Relaxed structures from a DFT study of randomly placed interstitial N atoms in TiSi2 (Fddd); 2.9 per 100 lattice sites

They can include metastable forms, forms that only their symmetry keeps from distorting, and reference structures, such as a clean host or a free molecule. Many lattices were held, and may come from another functional. Learned potentials proposed many of the starting structures, and made any amorphous part.

A periodic cell (6 N, 140 Si and 70 Ti atoms), relaxed in PBEsol with the lattice free:
216
Lattice="-4.7863 -12.2821 4.3161 4.7801 4.0977 12.9517 -11.9121 8.1661 4.3124" pbc="T T T"
Ti -3.494 -2.03 2.04
Si -1.163 -3.36 2.117
Si -1.155 -0.702 2.128
Si -3.542 0.755 2.126
N -6.005 -6.086 3.909
N -3.638 -2.086 3.929
Si -4.784 -10.926 4.306
Ti -4.839 -8.089 4.312
Si -2.407 -6.815 4.321
Ti -7.124 -4.174 4.328
Ti -2.446 -3.974 4.3
Ti -4.695 -0.075 4.32
Ti 0.016 0.017 4.293
Si -7.153 1.313 4.282
Si -2.364 1.345 4.291
Si -9.535 2.697 4.307
Si -4.769 2.732 4.308
Ti -7.156 4.044 4.311
Si -9.534 5.401 4.308
Si -4.579 -5.302 4.514
Si -2.241 -1.153 4.479
Si -4.979 -2.921 4.624
Si -6.933 -1.111 4.633
Si -10.771 -4.888 6.449
Ti -3.582 2.032 6.445
Ti 1.204 2.058 6.446
Si -1.165 3.376 6.443
Ti -5.971 -10.227 6.464
Si -8.365 -8.924 6.495
Si -3.608 -8.884 6.465
Si -10.75 -7.508 6.485
Si -1.204 -4.8 6.465
Si -8.294 -3.389 6.526
Ti -1.177 -2.055 6.525
Si -13.156 -0.719 6.487
Si -10.74 0.731 6.473
Si -5.944 0.726 6.497
Si -1.172 0.72 6.457
Ti -13.122 2.049 6.46
Ti -8.333 2.035 6.468
Si -10.716 3.365 6.458
Si -5.955 3.388 6.465
Si -8.336 4.803 6.456
Si -3.574 4.775 6.465
Ti -10.706 6.129 6.461
Si -5.956 -7.477 6.584
Ti -8.371 -6.152 6.559
Ti -3.568 -6.149 6.57
Si -5.958 -4.838 6.62
Si -3.555 -3.385 6.629
Ti -10.717 -2.073 6.631
Si -8.353 -0.741 6.63
Si -3.578 -0.728 6.576
Ti -5.96 -2.054 6.685
Ti -9.569 -4.126 8.549
Si 0.051 1.313 8.545
Si -2.398 2.776 8.536
Si -4.772 -9.528 8.611
Ti -2.398 -8.183 8.63
Si -9.571 -6.919 8.649
Si -11.963 -5.454 8.624
Ti -14.324 -4.108 8.626
Si -14.335 -1.326 8.629
Si 0.03 -1.337 8.617
Ti -11.938 0.001 8.633
Ti -2.355 0.021 8.623
Si -9.541 1.342 8.621
Si -4.757 1.355 8.606
Si 2.413 2.739 8.602
Si -11.928 2.771 8.611
Si -7.156 2.768 8.608
Ti -9.538 4.086 8.603
Ti -4.768 4.086 8.614
Ti 0.008 4.087 8.605
Si -11.917 5.437 8.617
Si -7.154 5.42 8.61
Si -9.531 6.835 8.625
Ti -7.179 -8.214 8.65
Si -4.772 -6.85 8.697
Si -7.15 -5.471 8.698
Si -2.37 -5.417 8.67
Ti -4.775 -4.089 8.728
Si -12 -2.787 8.692
Si -7.171 -2.773 8.728
Si -2.361 -2.732 8.685
Si -9.538 -1.292 8.735
Si -4.742 -1.325 8.72
Ti -7.142 0.008 8.672
Si -2.379 5.41 8.665
N -9.567 -4.105 10.442
Ti -1.182 2.037 10.607
Si -1.177 -0.761 10.733
Si -3.617 0.672 10.724
Si 1.22 0.726 10.72
Ti -5.983 2.013 10.733
Si -8.357 3.361 10.744
Si -3.572 3.361 10.71
Si 1.25 3.397 10.725
Si -3.558 -7.483 10.801
Ti -5.958 -6.171 10.831
Ti -1.19 -6.138 10.805
Ti -10.693 -6.04 10.806
Si -13.125 -4.793 10.807
Si -3.571 -4.832 10.826
Si -15.503 -3.37 10.775
Si -1.178 -3.406 10.781
Ti -3.596 -2.09 10.801
Ti -13.154 -2.023 10.809
Ti 1.215 -2.041 10.756
Si -6.009 -0.769 10.804
Si -10.769 -0.691 10.818
Si -13.131 0.722 10.794
Si -8.385 0.675 10.79
Ti -10.75 2.037 10.767
Si -10.722 4.789 10.765
Si -5.959 4.785 10.753
Si -1.163 4.824 10.761
Ti -8.329 6.133 10.776
Ti -3.554 6.114 10.829
Si -10.709 7.465 10.77
Si -8.336 8.909 10.811
Si -5.985 -3.427 10.863
Ti -8.429 -2.18 10.858
Si -5.953 7.489 10.855
Si -8.212 -5.03 11.041
Si -10.919 -3.168 11.031
N -1.181 2.043 12.513
Si -4.786 2.726 12.814
Si 0.012 -5.431 12.942
Ti -2.375 -4.091 12.944
Si -14.311 -2.786 12.948
Si 0.027 -2.753 12.869
Si -2.386 -1.366 12.85
Ti -4.794 -0.039 12.885
Ti -0.042 0.107 12.894
Si -11.921 1.328 12.944
Si -7.169 1.321 12.881
Si 2.424 1.327 12.859
Si -9.547 2.754 12.898
Ti -2.325 3.964 12.91
Ti -11.912 4.083 12.925
Ti -7.162 4.083 12.882
Ti 2.43 4.102 12.906
Si -9.534 5.408 12.908
Si -4.774 5.402 12.935
Si 0.01 5.458 12.921
Si -7.145 6.822 12.948
Ti -9.512 8.158 12.93
Si -2.381 -6.848 12.951
Si -4.765 -5.439 12.972
Ti -11.955 -4.126 13.034
Si -4.787 -2.775 12.962
Si -7.179 -1.357 12.968
Si -11.944 -1.338 12.995
Ti -9.544 -0.012 12.964
Si -2.544 1.085 12.993
Si 0.179 2.997 13
Si -2.37 6.818 12.97
Ti -4.744 8.161 12.983
Si -7.127 9.494 12.956
Si -9.569 -5.446 13.08
Ti -7.15 -4.102 13.052
Si -9.551 -2.784 13.095
Ti -1.199 -2.064 14.957
Si -3.625 -0.794 15.04
Si 1.213 -0.725 15.041
Si -5.979 0.69 15.005
Ti -8.373 2.022 15.008
Ti -3.648 2.035 14.965
Si -5.973 3.341 14.956
Si -1.168 -7.464 15.089
Ti -3.569 -6.147 15.096
Si -5.962 -4.837 15.14
Si -1.188 -4.838 15.082
Si -3.6 -3.414 15.101
Si 1.195 -3.344 15.087
Ti -5.976 -2.072 15.112
Si -13.119 -0.713 15.11
Si -8.354 -0.726 15.12
Si -10.734 0.706 15.104
Si -1.206 0.76 15.103
Si -10.721 3.359 15.08
Si -1.132 3.366 15.129
Si -8.348 4.809 15.052
Si -3.559 4.801 15.065
Ti -5.941 6.112 15.091
Ti -1.163 6.136 15.103
Si -3.563 7.442 15.116
Si -8.312 7.468 15.081
Si -5.938 8.884 15.107
Ti -8.303 10.226 15.075
Si -8.351 -3.408 15.178
Ti -10.74 -2.041 15.158
N -3.432 2.095 16.865
Si -7.338 2.966 17.016
Si -2.367 -5.442 17.231
Si -9.525 1.337 17.246
Si -9.511 6.845 17.229
Ti -7.127 8.155 17.247
Si -7.109 10.927 17.237
Ti -4.775 -4.128 17.274
Si -7.148 -2.766 17.282
Si -4.763 -1.416 17.271
Si -9.519 -1.34 17.282
Ti -11.903 -0.019 17.258
Ti -7.125 0.064 17.256
Si -4.723 0.99 17.256
Ti -4.75 3.906 17.258
Ti -9.534 4.104 17.257
Si -7.14 5.42 17.266
Si -2.519 -2.987 17.483
N -6.005 2.092 17.657
Ti -8.342 -2.068 19.43
Si -10.715 -0.728 19.415
Si -8.363 0.713 19.44
Ti -10.726 2.037 19.416

A periodic cell (6 N, 140 Si and 70 Ti atoms), relaxed in PBEsol with the lattice free:
216
Lattice="-11.9156 -4.0891 -0.0053 2.3849 -12.2613 8.6433 -2.3773 8.1779 12.9682" pbc="T T T"
Ti -8.339 -2.039 2.138
Si -5.95 -0.703 2.141
Ti -10.718 -6.14 2.223
Si -8.335 -4.801 2.209
Si -10.737 -3.383 2.169
Si -5.944 -3.381 2.184
Si -1.184 -3.381 2.225
Ti -3.578 -2.034 2.193
Si -1.2 -0.706 2.197
Si -11.915 -1.32 4.232
Si -2.363 1.32 4.236
Ti -9.523 -8.184 4.337
Ti -4.755 -8.184 4.34
Si -7.135 -6.837 4.338
Si -2.374 -6.839 4.341
Si -9.53 -5.428 4.337
Si -4.75 -5.426 4.337
Si 0.002 -5.424 4.342
Ti -11.91 -4.07 4.324
Ti -7.131 -4.087 4.315
Ti -2.377 -4.084 4.348
Si -4.751 -2.753 4.321
Si -9.526 -2.733 4.259
Si -0.001 -2.741 4.347
Si -7.142 -1.331 4.256
Si -2.383 -1.33 4.334
Ti -4.776 0.016 4.303
Si -8.35 -0.705 6.336
Ti -3.585 2.055 6.33
Si -10.724 -7.453 6.45
Ti -8.327 -6.117 6.449
Si -8.363 -3.361 6.376
Ti -10.757 -2.038 6.371
Ti -5.963 -2.025 6.405
Si -1.198 0.749 6.446
Si -1.161 3.383 6.398
Si -8.337 -11.554 6.476
Ti -10.721 -10.209 6.462
Ti -5.951 -10.224 6.47
Ti -1.197 -10.213 6.488
Si -8.33 -8.878 6.456
Si -3.566 -8.882 6.471
Si 1.182 -8.864 6.493
Si -5.949 -7.466 6.466
Si -1.191 -7.463 6.467
Ti -3.572 -6.122 6.475
Si -10.713 -4.785 6.468
Si -5.943 -4.801 6.46
Si -1.188 -4.782 6.476
Si -3.573 -3.366 6.48
Ti -1.198 -2.026 6.471
Si -3.589 -0.721 6.459
Si -5.999 0.732 6.456
N -3.604 2.091 8.248
Si -7.027 -2.958 8.44
Si -9.734 -1.171 8.407
Si -9.516 -6.824 8.542
Si -9.359 1.223 8.495
Si -9.519 -15.021 8.648
Si -7.136 -13.611 8.644
Ti -9.523 -12.26 8.605
Ti -4.752 -12.272 8.635
Si -7.138 -10.927 8.594
Si -2.372 -10.928 8.626
Si -9.532 -9.501 8.581
Si -4.753 -9.52 8.592
Si 0 -9.517 8.62
Ti -7.15 -8.169 8.588
Ti -2.378 -8.167 8.604
Si -4.761 -6.839 8.604
Si -0.005 -6.812 8.592
Si -7.152 -5.433 8.629
Si -2.383 -5.401 8.607
Si -11.955 -5.341 8.569
Ti -4.765 -4.082 8.631
Ti -9.495 -3.98 8.633
Ti -0.012 -4.033 8.597
Si -11.916 -2.707 8.646
Si -2.404 -2.704 8.625
Si -4.774 -1.348 8.615
Ti -2.44 0.115 8.639
Ti -4.613 4.079 8.641
Si -2.378 -13.61 8.668
Ti 0.007 -12.283 8.671
Ti -7.204 -0.116 8.651
Ti -11.872 0.118 8.663
Si -7.096 2.75 8.685
Si -4.921 1.115 8.853
Si -2.241 2.947 8.94
N -10.795 2.075 9.048
N -8.349 -1.986 9.054
Ti -10.732 -6.125 10.639
Si -8.34 -12.966 10.735
Si -5.958 -11.544 10.742
Ti -8.351 -10.219 10.692
Ti -3.588 -10.216 10.746
Si -10.739 -8.909 10.689
Si -5.942 -8.865 10.698
Si -1.197 -8.888 10.738
Si -8.333 -7.456 10.696
Si -3.582 -7.462 10.726
Si 1.166 -7.466 10.709
Ti -1.207 -6.143 10.725
Si -1.207 -11.546 10.783
Ti 1.188 -10.215 10.755
Ti -5.942 -6.131 10.751
Si -8.304 -4.819 10.803
Si -3.571 -4.806 10.761
Si -5.927 -3.372 10.809
Si -1.228 -3.369 10.756
Si -10.727 -3.327 10.82
Ti -3.578 -2.031 10.809
Si -1.216 -0.712 10.777
Si -10.738 -0.754 10.896
Si -5.941 -0.735 10.887
Si -3.559 0.723 10.929
Si -8.298 0.752 10.883
Ti -5.954 2.044 10.911
Ti -1.153 2.029 10.916
Si -8.29 3.336 10.922
Si -5.946 4.798 10.859
Ti -8.314 -2.035 10.964
Si -13.048 0.699 10.954
Ti -10.7 2.054 10.995
Si -3.567 3.357 10.971
Ti -3.581 6.135 10.984
N -10.711 -6.117 12.557
Si -9.545 -10.933 12.804
Si -7.134 -9.503 12.766
Ti -9.634 -8.043 12.816
Si -0.03 -5.421 12.829
Ti -7.152 -12.247 12.86
Si -4.774 -10.923 12.912
Si -2.407 -9.483 12.862
Ti -4.765 -8.17 12.856
Ti 0.008 -8.166 12.865
Si -7.162 -6.824 12.851
Si -2.415 -6.824 12.861
Si -4.774 -5.395 12.911
Ti -2.42 -4.09 12.917
Ti -11.846 -4.209 12.977
Ti -7.134 -4.07 12.977
Si -9.537 -2.768 13.048
Si -4.761 -2.751 12.978
Si -2.374 -1.347 12.983
Ti -9.509 -0.007 13.031
Ti -4.751 -0.012 13.03
Si -7.119 1.321 13.048
Si -2.361 1.321 13.046
Ti -11.907 4.06 13.037
Ti -7.113 4.074 13.024
Si -9.497 5.419 13.006
Si -0.182 -2.94 13.127
Si -11.901 -1.362 13.053
Si -7.112 -1.315 13.068
Si -11.896 1.312 13.094
Si -4.752 2.726 13.063
Si -9.492 2.762 13.09
Ti -2.359 4.082 13.068
Si -4.769 5.388 13.076
Si -2.356 6.833 13.084
Si -9.356 -5.241 13.22
Si -8.5 -9.048 14.746
Ti -10.72 -10.209 14.921
Si -1.222 -7.456 14.948
Si -5.824 -7.302 14.917
Si -8.348 -11.545 14.98
Ti -6.005 -10.093 15.037
Si -1.196 -4.824 15.026
Si -3.594 -8.892 15.076
Ti -3.574 -6.14 15.058
Si -3.57 -3.372 15.125
Si -10.746 -7.458 15.204
Ti -8.266 -6.269 15.221
Si -5.946 -4.813 15.155
Si -8.302 -3.392 15.19
Ti -10.7 -2.07 15.19
Ti -5.933 -2.07 15.17
Ti -1.192 -2.055 15.204
Si -13.088 -0.731 15.19
Si -8.325 -0.727 15.183
Si -3.554 -0.728 15.162
Si -10.689 0.687 15.191
Si -5.931 0.695 15.179
Si -1.158 0.687 15.154
Ti -8.314 2.03 15.185
Ti -3.546 2.026 15.178
Si -5.942 3.378 15.182
Si -10.726 -4.829 15.263
N -7.173 -8.241 15.55
Si 0.134 -7.057 16.922
Si -9.74 -9.28 17.024
Si -2.509 -5.247 17.122
Si -4.71 -6.863 17.309
Si -7.123 -5.416 17.344
Ti -0.065 -4.171 17.345
Ti -9.506 -4.109 17.338
Ti -4.753 -4.093 17.316
Si -11.906 -2.756 17.309
Si -7.124 -2.759 17.323
Si -2.387 -2.763 17.339
Si -9.517 -1.349 17.313
Si -4.757 -1.334 17.311
Ti -2.367 -0.006 17.304
Si -9.541 -6.857 17.399
Si -11.928 -5.465 17.356
Ti -7.193 -8.264 17.5
N -1.134 -6.168 17.709
Ti -5.942 -6.166 19.479
Ti -10.728 -6.121 19.492
Si -8.323 -4.801 19.473
Si -3.586 -4.812 19.489
Si -5.945 -3.385 19.461
Si -1.206 -3.332 19.506
Si -10.757 -8.88 19.556
Si -8.361 -7.442 19.579

A periodic cell (6 N, 140 Si and 70 Ti atoms), relaxed in PBEsol with the lattice free:
216
Lattice="-11.9172 0.0164 -4.3213 -2.3642 -12.2697 8.6363 -2.3911 8.1844 12.9536" pbc="T T T"
Ti -10.739 -2.052 -2.152
Si -8.353 -0.752 -2.133
Si -10.765 0.711 -2.139
Si -11.934 -5.428 0.004
Ti -9.547 -4.108 0.009
Si -11.934 -2.758 -0.007
Si -7.164 -2.743 0.033
Si -9.55 -1.366 -0.004
Si -4.774 -1.323 0.017
Ti -11.936 -0.017 -0.007
Ti -2.395 0.005 0.019
Ti -7.214 0.108 0.016
Si -9.709 1.114 0.221
Si -13.115 -4.76 2.135
Si -10.73 -3.359 2.136
Ti -13.113 -2.005 2.127
Si -5.972 -0.692 2.14
Si -13.091 0.754 2.129
Si -13.121 -7.392 2.193
Ti -10.734 -6.102 2.157
Si -8.345 -4.78 2.159
Si -5.97 -3.363 2.167
Ti -8.357 -2.03 2.157
Ti -3.59 -2.036 2.155
Si -10.741 -0.707 2.169
Si -1.21 -0.711 2.164
Si -3.575 0.721 2.163
Ti -10.739 2.08 2.236
Ti -5.943 2.057 2.224
Si -13.087 3.422 2.163
Si -8.34 0.722 2.267
Si -11.917 -9.438 4.349
Ti -9.517 -8.185 4.33
Si -11.904 -6.812 4.314
Si -7.144 -6.832 4.32
Si -9.529 -5.416 4.299
Si -4.775 -5.41 4.321
Ti -11.913 -4.073 4.268
Ti -7.154 -4.081 4.297
Ti -2.389 -4.097 4.308
Si -4.771 -2.751 4.292
Si -9.541 -2.747 4.283
Si -2.391 -1.351 4.291
Si -11.934 -1.322 4.277
Si -7.157 -1.33 4.28
Ti -9.555 0.007 4.329
Ti -4.771 0 4.279
Si -11.924 1.348 4.336
Si -7.155 1.334 4.341
Si -2.383 1.32 4.306
Si -4.721 2.765 4.315
Ti -11.897 4.119 4.336
Si -9.542 2.764 4.359
N -7.126 4.096 6.121
Si -13.098 -3.314 6.349
Ti -10.707 -10.209 6.384
Ti -13.11 -6.079 6.447
Ti -8.333 -6.103 6.449
Si -10.717 -4.755 6.423
Si -5.961 -4.777 6.441
Si -3.58 -3.364 6.436
Si -8.348 -3.347 6.418
Ti -10.725 -2.001 6.406
Ti -5.968 -2.03 6.411
Si -8.329 -0.671 6.427
Si -3.563 -0.679 6.398
Si -13.108 -0.649 6.414
Si -5.941 0.7 6.418
Ti -3.534 2.068 6.45
Si -8.296 -11.56 6.507
Ti -5.938 -10.229 6.512
Si -13.127 -8.858 6.478
Si -8.304 -8.863 6.486
Si -3.59 -8.879 6.51
Si -10.717 -7.411 6.457
Si -5.949 -7.437 6.482
Ti -3.583 -6.107 6.471
Si -10.71 0.757 6.471
Ti -13.079 2.098 6.489
Ti -8.269 2.163 6.513
Si -10.708 3.418 6.525
Si -13.099 4.832 6.498
Ti -10.709 6.153 6.533
Si -5.776 3.177 6.719
Si -8.471 5.013 6.731
N -10.726 -10.226 8.267
Ti -14.319 -4.049 8.432
Si -11.887 -2.744 8.497
Si -14.3 -1.283 8.54
Si -9.528 -1.321 8.541
Si -4.765 -1.312 8.486
Ti -2.376 0.011 8.539
Ti -11.834 -8.293 8.615
Ti -7.107 -8.156 8.623
Si -14.269 -6.885 8.587
Si -9.504 -6.827 8.584
Si -4.747 -6.831 8.617
Si -11.842 -5.457 8.582
Si -7.12 -5.408 8.595
Si -2.375 -5.407 8.593
Ti -9.502 -4.085 8.572
Ti -4.77 -4.071 8.575
Si -7.154 -2.761 8.554
Si -2.401 -2.737 8.582
Ti -11.931 0.023 8.579
Ti -7.172 0.024 8.555
Si -4.751 1.327 8.55
Si -14.292 1.374 8.635
Si -9.535 1.355 8.631
Si -2.355 2.799 8.633
Si -2.354 5.464 8.638
Si -2.407 -10.954 8.72
Si -7.136 -10.915 8.665
Si -14.278 -9.524 8.654
Si -4.755 -9.505 8.661
Ti -2.376 -8.174 8.659
Si -11.919 2.781 8.663
Ti -14.297 4.127 8.662
Ti -9.539 4.091 8.744
Ti -4.717 4.133 8.72
Si -11.915 5.436 8.671
Si -14.322 6.855 8.665
Si -9.534 6.859 8.708
Si -9.349 -9.301 8.827
Si -7.14 2.769 8.784
Si -7.118 5.427 8.779
N -14.169 -4.185 10.329
Ti -13.154 -2.161 10.611
Si -6.118 -0.918 10.562
Si -10.714 -0.728 10.64
Si -3.394 0.926 10.588
Si -13.08 -7.484 10.748
Si -3.609 -4.797 10.686
Si -10.731 -3.397 10.671
Ti -8.36 -2.056 10.7
Ti -3.64 -1.932 10.726
Ti -3.57 -10.206 10.821
Si -10.735 -8.914 10.849
Si -5.931 -8.881 10.798
Si -3.58 -7.45 10.791
Si -8.281 -7.427 10.753
Ti -10.686 -6.149 10.771
Ti -5.954 -6.127 10.771
Si -8.32 -4.808 10.756
Si -5.977 -3.395 10.751
Si -13.133 0.732 10.765
Si -8.355 0.69 10.791
Ti -5.897 1.928 10.84
Ti -10.735 2.036 10.803
Si -13.129 3.381 10.808
Si -10.741 4.805 10.839
Ti -3.569 6.136 10.813
Si -5.958 7.464 10.825
Si -8.348 3.372 10.872
Si -3.557 3.396 10.851
Si -5.945 4.763 10.869
Ti -8.352 6.127 10.856
Si -12.872 -5.049 11.07
N -4.767 0.011 11.151
Si -12.096 -1.101 12.632
Si -14.114 -2.952 12.844
Si -9.389 -2.924 12.774
Ti -9.493 -8.159 12.855
Si -7.09 -6.853 12.943
Si -4.762 -5.419 12.919
Si -4.785 -2.775 12.894
Si -7.208 -1.332 12.921
Ti -9.625 -0.103 12.942
Ti -4.726 -8.177 12.958
Si -11.876 -6.852 12.993
Si -9.501 -5.4 12.966
Ti -7.131 -4.103 12.958
Ti -14.356 -0.06 12.985
Si -11.933 1.337 12.986
Si -7.202 1.32 12.981
Si -9.562 2.73 12.974
Si -4.774 2.799 12.993
Ti -7.169 4.101 12.993
Si -4.768 5.439 12.981
Si -14.297 -5.414 13.096
Ti -11.813 -3.979 13.051
Ti -4.805 0.019 13.054
N -10.805 -2.03 13.348
N -15.448 -1.967 13.37
Ti -5.994 -2.033 15.047
Si -3.527 -0.73 15.04
Si -5.916 -7.452 15.122
Ti -8.347 -6.231 15.141
Ti -3.474 -6.037 15.094
Si -5.924 -4.798 15.128
Si -8.318 -3.379 15.133
Si -3.697 -3.257 15.085
Si -8.337 -0.709 15.134
Si -10.734 0.76 15.135
Ti -3.583 2.031 15.124
Ti -8.354 2.059 15.123
Si -5.976 3.399 15.124
Si -3.592 4.793 15.12
Si -15.484 -4.794 15.2
Si -10.667 -4.814 15.167
Si -13.085 -3.378 15.206
Si -13.134 -0.665 15.176
Si -6.011 0.765 15.155
Ti -15.505 -2.034 15.269
Ti -10.679 -2.037 15.254
Si -4.931 -1.127 17.091
Si -7.122 -5.394 17.288
Ti -14.282 -4.058 17.324
Ti -9.5 -4.068 17.325
Ti -4.69 -3.978 17.327
Si -11.871 -2.79 17.313
Si -7.126 -2.738 17.295
Ti -7.162 0.025 17.299
Si -4.775 1.357 17.304
Si -9.491 -1.297 17.35
Si -5.967 -3.351 19.479
